Relaxed structures: amorphous SiO2/HfO2 with an oxide layer of 50% Ge and 50% Sn

Each slab has the added oxide between SiO2 below and HfO2 above. Learned potentials melted, quenched and relaxed it. DFT then relaxed only its middle, for up to 12 steps.

A slab (Ge4Hf24O112Si24Sn4), relaxed in r2SCAN:
168
Lattice="10.5 0 0 0 10.5 0 0 0 29" pbc="T T F"
O 4.05 3.231 5.106
O 6.595 4.036 5.179
O 1.349 4.02 5.359
O 7.47 6.649 5.369
O 6.12 1.372 5.516
O 5.039 7.69 5.524
O 3.249 5.728 5.589
Si 5.555 2.891 5.691
O 6.96 9.418 5.726
Si 2.902 4.169 5.839
O 9.084 4.483 5.777
Si 7.578 5.099 5.943
Si 6.583 7.89 6.005
O 8.576 0.774 6.197
Si 0.034 3.964 6.343
Si 3.808 7.034 6.353
Si 7.029 0.372 6.452
O 2.605 8.134 6.463
O 0.008 2.388 6.731
O 0.534 10.145 6.695
Si 9.966 0.881 7.007
O 5.448 2.96 7.297
Si 1.488 8.949 7.349
O 2.979 3.756 7.43
O 0.316 5.029 7.534
O 6.995 5.216 7.478
O 6.71 7.757 7.63
O 4.504 6.445 7.727
O 0.514 7.755 7.904
O 6.599 0.377 8.076
Si 6.077 6.374 8.197
Si 4.164 3.02 8.254
O 2.411 9.719 8.434
O 9.461 0.794 8.537
Si 0.559 6.25 8.545
O 3.743 1.508 8.662
Si 2.599 0.555 9.315
O 1.268 1.451 9.267
O 1.931 5.981 9.356
O 9.769 6.404 9.516
Si 10.241 1.741 9.63
O 4.272 3.835 9.635
Si 6.704 0.589 9.693
O 6.289 5.867 9.716
O 10.194 3.386 9.789
O 6.74 2.195 10.068
O 7.988 10.384 10.469
O 5.466 10.465 10.56
O 2.676 0.02 10.832
O 5.901 7.982 10.755
Si 2.167 6.297 10.928
Si 9.702 6.784 11.066
O 2.369 7.854 11.104
O 9.855 1.447 11.212
Si 3.789 3.797 11.179
Si 6.565 6.554 11.163
O 2.378 3.003 11.445
O 3.308 5.348 11.533
O 0.615 5.827 11.542
O 8.196 6.528 11.512
Si 6.632 2.72 11.641
Sn 0.507 3.625 11.576
O 10.147 8.212 11.614
Si 5.563 9.261 11.673
Si 8.552 0.564 11.852
Si 2.622 9.277 11.859
O 5.044 3.097 11.963
O 7.551 3.956 12.091
O 7.343 1.463 12.442
O 4.121 9.151 12.441
O 5.885 5.982 12.485
O 6.714 9.216 12.798
O 1.439 9.468 12.948
O 9.336 10.249 12.974
Si 10.36 8.99 13.057
O 0.003 4.022 13.372
Sn 7.079 4.971 13.811
O 9.982 8.164 14.345
O 1.866 6.339 14.372
Ge 0.884 4.933 14.62
O 7.519 6.844 14.573
Sn 6.262 8.616 14.636
O 5.266 10.326 14.75
O 8.266 3.641 14.901
O 5.7 4.624 15.151
O 1.822 3.592 15.256
O 4.836 7.475 15.517
O 10.086 5.463 15.683
O 4.17 2.307 15.901
Hf 2.818 7.359 15.863
O 2.619 9.412 15.93
Hf 9.104 7.4 16.039
Sn 4.051 0.329 16.152
Ge 3.289 3.765 16.206
O 7.463 8.827 16.2
Ge 8.858 4.172 16.44
O 3.601 5.472 16.397
Hf 5.799 5.791 16.729
O 0.578 7.891 16.83
O 7.94 5.678 16.871
O 10.204 3.477 17.52
O 5.234 10.345 17.701
O 0.218 0.439 17.899
O 2.761 0.593 17.911
O 7.783 3.414 17.892
O 2.705 3.543 17.896
O 2.959 7.685 17.898
O 8.641 7.862 18.011
Hf 1.507 9.229 17.982
O 7.813 0.511 18.208
O 5.301 4.589 18.225
O 5.733 7.319 18.219
Hf 1.26 2.136 18.315
Hf 6.871 9.037 18.288
Ge 7.038 2.041 18.65
O 5.405 2.087 19.28
O 0.114 5.561 19.348
Hf 4.181 0.333 19.49
Hf 4.006 3.889 19.473
Hf 9.348 4.035 19.504
Hf 4.159 7.557 19.501
Hf 9.469 0.262 19.55
Hf 9.577 7.209 19.613
O 0.174 9.014 19.551
O 0.062 2.205 19.831
O 2.846 9.23 19.901
O 5.421 9.227 19.866
O 2.847 2.119 19.991
O 8.167 5.647 20.039
O 3.307 5.7 19.999
O 8.12 9.207 20.03
O 8.083 2.182 20.078
O 4.074 0.421 21.667
O 9.323 0.422 21.66
O 4.072 3.917 21.668
O 9.321 3.919 21.662
O 4.069 7.415 21.661
O 9.319 7.417 21.656
O 6.789 7.417 21.85
O 1.544 0.42 21.861
O 6.791 0.416 21.858
O 1.541 3.918 21.862
O 6.79 3.916 21.86
O 1.538 7.418 21.851
Hf 7.907 2.167 22.145
Hf 2.655 5.67 22.145
Hf 7.905 5.668 22.139
Hf 2.655 9.167 22.143
Hf 7.905 9.167 22.137
Hf 2.658 2.17 22.152
Hf 0.069 0.417 23.248
Hf 0.066 7.417 23.242
Hf 5.318 7.415 23.245
Hf 5.32 0.414 23.252
Hf 0.066 3.918 23.25
Hf 5.319 3.916 23.253
O 4.021 2.17 23.631
O 9.27 2.17 23.622
O 4.019 5.67 23.623
O 9.268 5.673 23.618
O 4.021 9.166 23.617
O 9.27 9.168 23.613
O 1.212 2.168 23.675
O 6.464 2.164 23.671
O 1.211 5.67 23.669
O 6.463 5.668 23.667
O 1.213 9.165 23.667
O 6.465 9.163 23.667

A slab (Ge4Hf24O112Si24Sn4), relaxed in r2SCAN:
168
Lattice="10.5 0 0 0 10.5 0 0 0 29" pbc="T T F"
O 5.556 5.339 5.178
O 2.915 6.08 5.205
O 3.831 10.454 5.217
O 4.749 7.971 5.298
O 6.627 9.704 5.321
O 1.243 9.675 5.452
O 7.293 3.114 5.73
Si 4.431 6.442 5.683
O 9.223 9.119 5.72
O 1.045 4.351 5.839
O 0.517 7.113 5.837
Si 5.069 9.499 5.757
Si 2.395 0.167 6.015
O 1.891 1.73 6.07
O 9.864 2.401 6.141
Si 1.555 5.878 6.094
Si 6.113 4.17 6.176
Si 0.204 8.68 6.228
Si 7.862 9.688 6.398
Si 0.844 2.901 6.575
O 4.822 3.277 6.649
Si 8.362 2.306 6.707
O 8.015 0.734 6.886
O 4.457 6.346 7.297
O 5.171 9.845 7.356
O 6.718 4.893 7.515
O 2.683 10.059 7.502
O 7.599 8.615 7.613
O 1.917 5.953 7.675
O 0.293 8.938 7.835
Si 4.509 2.993 8.228
O 8.348 3.036 8.178
O 0.941 3.118 8.188
Si 4.021 10.445 8.338
O 3.85 1.557 8.427
Si 3.371 5.82 8.36
Si 7.117 3.914 8.759
O 3.652 4.265 8.778
O 5.884 2.931 9.078
Si 7.625 8.65 9.217
Si 0.169 8.835 9.423
O 3.562 6.653 9.723
Si 0.73 3.37 9.768
O 7.06 7.259 9.809
O 9.109 8.886 9.792
O 3.987 9.815 9.813
O 6.804 9.883 9.891
O 0.772 7.466 10.016
O 7.562 4.699 10.051
O 0.598 4.939 10.103
O 0.883 10.055 10.217
O 9.877 2.651 10.333
O 1.969 2.795 10.656
Si 7.583 6.094 10.848
Sn 3.93 8.173 10.822
Si 0.212 6.246 10.949
O 9.131 6.376 11.194
Sn 6.787 9.848 11.841
Si 0.643 10.349 11.81
Si 9.608 2.289 11.889
O 9.712 0.644 11.999
O 6.623 6.045 12.101
O 5.451 8.419 12.059
Si 1.848 2.428 12.243
O 1.85 0.794 12.334
O 6.211 1.083 12.443
O 8.195 2.794 12.449
O 0.913 6.349 12.403
O 3.004 7.88 12.473
O 0.579 8.95 12.582
O 0.355 2.905 12.729
O 2.964 3.12 13.126
Si 1.513 7.701 13.095
O 8 9.016 13.136
Si 7.141 2.012 13.413
Hf 5.61 6.742 13.673
O 4.347 5.312 13.898
O 7.96 1.063 14.444
O 6.271 2.919 14.4
Ge 3.42 3.998 14.554
Ge 8.487 9.903 14.581
O 1.636 7.707 14.672
O 6.991 6.039 14.86
O 5.219 8.202 15.03
O 10.092 10.088 15.13
O 3.914 2.752 15.732
O 5.143 0.216 15.923
O 2.514 4.725 15.861
O 7.454 9.338 15.878
Sn 0.802 8.827 16.073
Si 5.849 9.232 16.062
Sn 5.822 2.095 16.2
O 8.426 3.852 16.242
Ge 7.126 5 16.189
O 9.913 7.43 16.414
O 2.324 10.097 16.424
O 5.767 4.046 16.859
Hf 3.532 4.115 17.477
O 7.328 1.622 17.671
O 7.428 5.948 17.666
O 5.426 9.015 17.663
Hf 3.69 10.398 17.771
O 4.604 1.88 17.986
O 0.088 9.273 18.024
O 10.124 1.863 18.066
Hf 8.99 3.543 18.11
O 2.304 5.819 18.103
Hf 9.061 7.178 18.136
O 9.992 5.271 18.195
O 4.674 5.751 18.216
O 8.016 8.924 18.288
O 2.944 8.536 18.389
Hf 8.902 0.184 18.462
O 2.153 3.422 18.866
Ge 3.499 6.942 18.94
O 2.244 0.337 19.234
O 7.476 3.696 19.383
Hf 6.065 1.921 19.498
Hf 0.977 5.381 19.546
Hf 6.302 5.437 19.494
Hf 1.028 1.92 19.573
Hf 1.269 8.937 19.623
Hf 6.437 8.923 19.583
O 10.298 7.251 19.84
O 4.982 0.088 19.904
O 7.511 0.308 19.869
O 7.426 7.084 19.857
O 5.027 3.679 20.027
O 4.923 7.337 20.024
O 10.249 0.163 20.062
O 10.307 3.614 20.052
O 2.233 7.06 20.223
O 0.879 1.922 21.666
O 6.129 1.922 21.664
O 0.88 5.422 21.668
O 6.13 5.423 21.666
O 0.883 8.916 21.671
O 6.13 8.919 21.667
O 3.602 1.93 21.86
O 8.851 1.921 21.858
O 3.601 5.432 21.862
O 8.853 5.425 21.862
O 3.602 8.927 21.862
O 8.854 8.921 21.861
Hf 4.717 0.178 22.148
Hf 9.968 0.172 22.149
Hf 4.717 3.68 22.148
Hf 9.967 3.673 22.149
Hf 4.72 7.179 22.15
Hf 9.971 7.173 22.154
Hf 7.38 1.921 23.249
Hf 2.132 1.928 23.25
Hf 2.132 5.428 23.254
Hf 7.382 5.422 23.251
Hf 2.135 8.926 23.255
Hf 7.383 8.921 23.251
O 0.836 0.178 23.624
O 6.085 0.176 23.623
O 0.836 3.678 23.624
O 6.086 3.676 23.622
O 0.841 7.173 23.629
O 6.09 7.173 23.624
O 3.278 0.179 23.673
O 8.527 0.172 23.673
O 3.278 3.679 23.674
O 8.527 3.67 23.672
O 3.284 7.18 23.681
O 8.532 7.173 23.679

A slab (Ge4Hf24O112Si24Sn4), relaxed in r2SCAN:
168
Lattice="10.5 0 0 0 10.5 0 0 0 29" pbc="T T F"
O 7.792 6.409 5.252
O 9.318 0.576 5.366
O 4.4 3.028 5.442
O 6.5 4.325 5.405
O 5.131 6.697 5.36
O 0.735 9.336 5.39
O 9.634 3.344 5.536
O 1.735 3.892 5.627
O 2.828 7.731 5.649
O 7.236 1.981 5.691
O 10.344 5.91 5.743
Si 6.416 5.857 5.827
Si 8.843 1.992 6.026
Si 5.953 2.95 6.007
O 9.013 8.357 6.005
Si 0.259 4.372 6.146
Si 9.833 9.723 6.102
Si 9.035 6.769 6.207
Si 2.049 9.017 6.247
Si 3.193 3.701 6.355
O 2.794 10.474 6.354
Si 3.943 6.858 6.463
O 3.531 5.275 6.836
O 3.059 2.506 7.478
O 6.294 5.914 7.456
O 9.304 1.963 7.595
O 5.747 2.725 7.596
Si 2.815 0.906 7.707
O 4.352 7.884 7.699
O 1.593 8.544 7.73
O 9.842 10.011 7.702
O 0.318 4.396 7.774
O 8.743 6.346 7.78
Si 10.226 0.905 8.429
O 1.346 0.961 8.398
O 3.918 0.04 8.592
Si 7.461 5.685 8.558
O 7.516 4.09 8.875
Si 4.154 8.939 8.949
Si 6.145 3.249 9.069
O 1.496 6.382 9.086
Si 0.566 5.057 9.206
Si 1.5 7.993 9.244
O 4.934 4.215 9.596
O 7.139 6.582 9.849
O 5.484 8.726 9.829
O 9.703 5.603 9.924
O 2.909 8.465 9.89
O 9.867 0.635 10.009
O 0.268 8.606 10.111
O 6.507 2.185 10.249
O 1.21 3.929 10.217
Si 6.067 7.47 10.668
Si 10.254 9.891 11.005
Si 4.688 4.82 11.095
O 4.928 6.412 11.135
Si 9.821 5.778 11.528
Si 1.658 4.41 11.729
O 3.242 4.55 11.7
Si 6.296 2.45 11.846
O 0.918 5.861 11.84
O 6.785 8.128 11.925
O 5.681 3.934 12.022
O 9.268 4.348 12.031
O 8.994 9.532 11.982
O 1.001 10.299 11.983
O 5.252 1.267 12.25
O 9.172 7.02 12.251
Si 8.206 8.257 12.658
O 7.545 2.45 12.911
O 1.24 3.539 13.042
Ge 8.341 3.958 13.428
Si 4.666 0.57 13.551
O 7.335 5.305 13.72
O 3.051 0.845 13.812
O 4.903 9.524 13.754
Sn 1.388 9.993 13.846
O 7.915 8.175 14.238
O 1.215 5.95 14.443
Ge 0.964 4.235 14.681
O 9.572 3.689 14.773
O 2.376 8.487 14.773
O 10.321 9.147 14.774
O 5.304 1.388 14.871
O 0.807 1.081 15.049
O 5.335 6.972 15.229
O 8.353 0.534 15.328
Sn 7.252 6.566 15.281
O 2.536 3.634 15.377
Sn 0.283 7.351 15.394
Hf 4.336 8.565 15.432
Hf 2.874 1.683 15.758
Ge 6.689 0.787 15.853
O 9.19 6.224 15.852
Ge 9.914 0.768 16.166
O 7.051 4.699 16.268
O 6.059 9.688 16.305
O 3.238 10.357 16.541
O 0.616 4.501 16.625
Sn 9.081 4.276 16.826
O 6.66 1.998 17.1
O 9.448 2.166 17.222
O 1.586 2.101 17.265
O 0.859 7.689 17.297
O 4.045 2.574 17.364
O 4.049 5.146 17.405
O 7.265 7.305 17.452
O 3.854 8.001 17.473
O 0.243 10.393 17.525
Hf 5.732 3.945 17.641
Hf 2.353 4.031 17.633
Hf 2.167 9.216 17.84
Hf 6.586 9.144 18.216
O 7.696 3.954 18.468
O 9.544 5.459 18.519
O 7.981 10.468 18.51
O 5.154 10.396 18.832
Hf 0.633 1.487 18.931
Hf 4.034 6.581 18.942
Hf 7.667 1.865 18.98
O 2.122 5.519 18.99
Hf 3.992 1.362 19.106
O 5.748 5.387 19.134
Hf 7.659 6.206 19.109
Hf 0.441 6.745 19.088
O 2.25 0.194 19.21
O 5.705 2.609 19.487
O 2.235 2.812 19.495
O 2.242 7.999 19.523
O 9.198 7.734 19.587
O 5.814 7.849 19.573
O 9.459 2.439 19.653
O 0.529 1.458 21.191
O 4.026 1.459 21.191
O 7.527 1.46 21.193
O 0.529 6.71 21.183
O 4.03 6.711 21.183
O 7.531 6.711 21.185
O 0.529 3.985 21.381
O 4.026 3.985 21.378
O 7.528 3.987 21.381
O 0.529 9.237 21.381
O 4.034 9.238 21.38
O 7.532 9.239 21.377
Hf 2.277 2.868 21.673
Hf 5.777 2.871 21.671
Hf 9.277 2.87 21.672
Hf 2.281 8.122 21.664
Hf 5.782 8.122 21.664
Hf 9.279 8.121 21.667
Hf 0.529 0.205 22.775
Hf 4.031 0.205 22.774
Hf 7.531 0.206 22.774
Hf 0.53 5.458 22.768
Hf 4.028 5.458 22.767
Hf 7.529 5.458 22.768
O 2.277 1.498 23.149
O 5.774 1.503 23.147
O 9.281 1.501 23.147
O 2.278 6.751 23.136
O 5.779 6.753 23.138
O 9.282 6.751 23.14
O 2.279 4.308 23.198
O 5.777 4.312 23.193
O 9.278 4.31 23.196
O 2.282 9.556 23.194
O 5.784 9.559 23.196
O 9.277 9.557 23.199

A slab (Ge4Hf24O112Si24Sn4), relaxed in r2SCAN:
168
Lattice="10.5 0 0 0 10.5 0 0 0 29" pbc="T T F"
O 3.676 7.601 5.096
O 3.082 10.198 5.23
O 5.307 5.463 5.311
O 2.122 2.226 5.393
O 2.661 4.949 5.387
O 0.123 4.007 5.588
O 5.762 9.239 5.603
Si 3.829 6.07 5.693
O 0.396 0.261 5.821
O 7.866 4.524 5.845
O 7.292 7.121 5.837
Si 4.127 9.036 5.775
O 8.884 2.026 5.946
Si 1.704 3.715 5.949
O 8.358 9.813 5.9
Si 1.979 0.696 5.969
Si 6.698 5.622 6.192
Si 9.169 3.607 6.27
Si 7.172 8.71 6.269
Si 9.377 0.523 6.398
O 3.804 6.419 7.276
O 4.008 9.13 7.392
O 2.336 0.606 7.563
O 1.901 3.538 7.552
O 6.119 5.39 7.744
O 9.402 3.874 7.855
O 7.287 8.563 7.903
O 9.405 0.626 8.025
O 8.967 6.445 8.139
Si 3.455 10.267 8.387
Si 4.685 5.792 8.467
Si 9.754 5.168 8.76
O 0.86 5.498 8.812
Si 8.414 7.812 8.813
O 4.608 0.813 8.91
Si 2.05 4.333 8.919
O 3.628 4.662 9.02
Si 8.82 0.156 9.424
O 7.263 0.618 9.36
O 9.294 9.058 9.388
O 2.828 9.327 9.524
O 4.969 6.452 9.94
Si 5.793 0.542 10.025
O 1.676 3.381 10.15
O 9.157 4.832 10.241
O 7.569 7.446 10.176
O 5.802 9.515 10.637
O 9.367 0.907 10.747
Si 2.529 9.831 11.01
O 0.947 10.076 11.113
O 3.206 0.756 11.172
O 5.545 1.619 11.207
Si 6.79 8.397 11.263
O 6.708 5.066 11.362
Si 5.401 6.027 11.471
Si 8.287 4.897 11.605
Si 0.062 0.725 11.825
Si 1.761 3.311 11.76
O 2.94 8.683 12.066
Si 4.202 1.631 12.179
O 0.727 2.145 12.2
O 1.265 4.827 12.248
O 5.89 7.409 12.165
O 7.901 9.089 12.228
O 3.257 2.986 12.265
O 4.337 5.393 12.523
O 9.049 6.124 12.495
O 8.473 3.655 12.617
Ge 0.079 5.615 13.237
O 10.24 10.497 13.244
O 4.088 0.609 13.444
Sn 9.322 8.815 13.494
O 5.608 2.619 13.57
O 0.444 7.438 13.557
Hf 2.371 8.253 13.838
Sn 7.358 3.277 14.232
Si 4.194 5.403 14.173
O 8.256 1.511 14.489
O 3.391 6.802 14.472
O 0.15 4.665 14.674
O 5.676 5.39 14.82
Sn 5.104 1.244 15.008
O 3.264 4.31 14.969
O 1.989 9.634 15.126
O 8.693 9.452 15.245
O 8.06 4.827 15.473
O 5.689 9.98 15.592
Si 8.805 0.579 15.67
O 6.373 2.672 15.989
Ge 9.713 5.052 16.126
O 3.682 1.878 16.215
O 10.137 1.229 16.323
Ge 3.444 3.543 16.569
O 10.298 6.59 16.588
Hf 6.337 5.739 16.714
O 5.202 7.448 16.823
Ge 1.581 9.739 16.787
O 7.729 0.457 16.945
O 7.749 7.197 16.991
Hf 6.658 8.997 17.01
O 0.02 9.203 17.274
O 4.631 4.519 17.441
O 9.871 3.934 17.46
O 1.855 0.688 17.719
O 2.036 3.531 17.728
Sn 7.154 2.247 17.754
O 2.593 8.802 17.884
Hf 0.381 2.095 17.986
O 7.229 4.34 18.042
Hf 9.552 7.681 18.159
O 5.42 9.422 18.526
Hf 4.104 7.561 18.596
O 8.132 9.041 18.692
O 8.866 2.038 18.769
O 5.475 2.131 18.757
O 2.638 6.231 18.962
O 5.589 6.223 19.138
O 9.468 6.096 19.348
Hf 5.451 4.293 19.503
Hf 8.902 4.277 19.489
Hf 2.012 4.56 19.595
Hf 1.943 10.001 19.639
O 0.337 0.874 19.667
Hf 8.973 10.493 19.794
Hf 5.221 0.375 19.869
O 0.251 3.525 19.976
O 0.046 8.776 20.03
O 3.325 0.818 20.069
O 3.636 3.644 20.145
O 7.171 0.607 20.221
O 3.559 8.619 20.221
O 7.153 3.564 20.286
O 1.868 4.598 21.784
O 5.37 4.6 21.786
O 8.859 4.599 21.788
O 1.866 9.846 21.78
O 5.366 9.849 21.774
O 8.857 9.848 21.776
O 1.87 2.069 21.973
O 5.367 2.072 21.978
O 8.866 2.072 21.976
O 1.869 7.319 21.976
O 5.372 7.318 21.979
O 8.868 7.318 21.976
Hf 0.119 3.185 22.265
Hf 3.619 3.185 22.267
Hf 7.117 3.189 22.27
Hf 0.118 8.434 22.261
Hf 3.621 8.433 22.26
Hf 7.119 8.434 22.26
Hf 1.868 0.596 23.363
Hf 5.367 0.594 23.363
Hf 8.865 0.598 23.362
Hf 1.869 5.848 23.368
Hf 5.37 5.848 23.372
Hf 8.868 5.849 23.372
O 0.12 4.551 23.74
O 3.619 4.551 23.742
O 0.111 9.801 23.733
O 3.62 9.799 23.733
O 7.113 9.801 23.734
O 0.119 1.742 23.785
O 3.616 1.741 23.792
O 7.117 1.744 23.792
O 7.116 4.552 23.75
O 0.119 6.994 23.79
O 3.619 6.993 23.79
O 7.121 6.996 23.794

A slab (Ge4Hf24O112Si24Sn4), relaxed in r2SCAN:
168
Lattice="10.5 0 0 0 10.5 0 0 0 29" pbc="T T F"
O 2.317 4.683 5.029
O 4.77 3.497 5.222
O 10.159 4.002 5.191
O 4.715 6.122 5.299
O 7.372 3.883 5.581
Si 3.841 4.795 5.621
O 1.594 2.268 5.802
Si 1.159 3.825 5.817
O 6.919 7.622 5.833
O 6.469 1.469 6.054
Si 6.066 3.047 6.105
Si 8.874 3.632 6.142
O 2.811 0.039 6.175
O 8.157 9.908 6.175
Si 5.41 7.195 6.309
O 8.982 2.022 6.436
O 4.389 8.449 6.377
O 9.612 7.793 6.589
Si 7.846 0.887 6.732
Si 8.081 8.376 6.717
Si 2.26 1.358 6.951
Si 3.17 9.232 7.068
O 3.602 4.779 7.22
O 1.856 8.238 7.235
O 1.033 4.197 7.404
O 8.996 4.578 7.465
O 5.712 3.369 7.677
Si 0.318 7.854 7.71
O 3.384 2.216 7.763
O 5.585 6.609 7.824
O 1.217 0.791 8.054
Si 4.162 3.597 8.162
O 7.768 0.681 8.317
Si 10.361 4.846 8.318
O 7.567 8.204 8.276
O 3.718 9.927 8.444
O 0.245 6.421 8.484
O 10.392 9.069 8.686
Si 6.761 6.921 8.941
Si 0.463 10.482 9.225
O 7.536 5.554 9.465
O 4.215 4.088 9.68
O 9.85 0.967 9.845
Si 8.243 1.218 9.761
O 7.836 2.782 9.763
O 9.938 4.341 9.789
Si 3.233 10.258 9.961
Si 8.332 4.281 10.197
O 6.169 7.588 10.286
O 1.65 10.151 10.256
O 3.679 1.23 10.524
O 3.873 9.152 10.926
O 7.67 0.345 11.052
Si 4.202 4.521 11.228
O 2.715 5.133 11.447
O 5.248 5.639 11.721
O 9.741 9.288 11.713
O 8.178 4.236 11.779
Si 6.065 7.049 11.8
O 0.449 6.643 11.851
Si 3.871 1.685 12.081
O 4.559 3.163 12.078
Si 8.596 10.283 12.287
Si 1.522 5.601 12.426
O 7.528 6.745 12.446
Si 4.2 9.323 12.489
O 5.345 8.204 12.697
O 4.641 0.399 12.775
O 0.729 4.234 12.836
O 2.478 1.922 12.892
Sn 9.81 7.781 12.981
O 9.014 1.003 13.207
O 2.882 9.037 13.367
Sn 7.907 5.046 13.524
O 8.1 9.074 13.47
Ge 1.606 3.115 13.809
O 2.207 6.238 13.763
O 9.212 6.436 14.399
O 8.842 3.645 14.494
O 6.204 4.933 14.496
O 0.486 8.414 14.523
Si 2.013 8.972 14.73
O 0.529 2.154 14.769
Hf 8.921 1.813 14.997
O 2.464 3.983 15.127
Ge 7.347 9.009 15.101
O 6.01 7.945 15.225
O 7.243 0.255 15.261
Ge 2.413 5.834 15.454
O 1.996 10.394 15.454
O 4.559 2.358 15.654
O 2.757 7.835 15.703
Sn 5.203 4.16 15.937
O 4.076 5.819 16.177
O 7.377 2.513 16.335
Hf 9.705 6.68 16.408
O 8.44 8.424 16.416
Hf 5.702 0.928 16.512
Hf 1.452 1.49 16.48
O 1.083 6.039 16.596
Sn 4.575 7.913 16.648
O 4.534 9.886 16.572
O 9.943 1.178 16.732
O 8.646 5.189 17.028
Ge 7.863 3.717 17.534
O 6.158 4.26 17.805
O 1.127 2.954 17.909
O 6.91 10.311 17.964
O 5.996 7.551 18.068
O 1.442 0.37 18.173
O 5.195 1.717 18.257
O 9.964 7.559 18.304
Hf 8.056 8.77 18.54
O 3.288 7.426 18.57
O 3.514 4.389 18.689
Hf 10.036 1.374 18.79
O 8.71 2.874 18.771
Hf 1.334 7.343 19.204
O 9.171 10.171 19.245
Hf 5.89 0.358 19.633
Hf 5.087 3.58 19.56
Hf 1.953 3.667 19.584
O 4.196 9.755 19.691
Hf 4.981 7.435 19.776
Hf 2.524 0.326 19.854
O 3.451 2.188 20.011
O 1.205 5.572 20.093
O 5.573 5.575 20.214
O 6.571 8.863 20.17
O 1.371 9.03 20.211
O 0.89 1.895 20.267
O 6.328 2.142 20.367
O 2.465 0.303 21.906
O 7.716 0.296 21.914
O 2.463 3.805 21.91
O 7.714 3.802 21.914
O 2.458 7.312 21.908
O 7.71 7.301 21.912
O 5.19 0.303 22.107
O 10.439 0.304 22.101
O 5.19 3.804 22.108
O 10.438 3.805 22.102
O 5.185 7.303 22.105
O 10.434 7.306 22.102
Hf 1.055 2.054 22.391
Hf 6.305 2.053 22.4
Hf 1.052 5.557 22.393
Hf 6.302 5.555 22.398
Hf 1.054 9.055 22.39
Hf 6.304 9.053 22.398
Hf 3.718 0.302 23.492
Hf 8.973 0.3 23.494
Hf 3.718 3.803 23.494
Hf 8.97 3.802 23.495
Hf 3.715 7.305 23.493
Hf 8.968 7.303 23.494
O 2.426 2.056 23.863
O 4.867 2.053 23.92
O 7.679 2.055 23.869
O 10.119 2.052 23.915
O 2.423 5.559 23.864
O 4.863 5.554 23.92
O 7.676 5.555 23.868
O 10.117 5.554 23.917
O 2.425 9.059 23.864
O 4.866 9.051 23.92
O 7.676 9.052 23.87
O 10.119 9.054 23.917
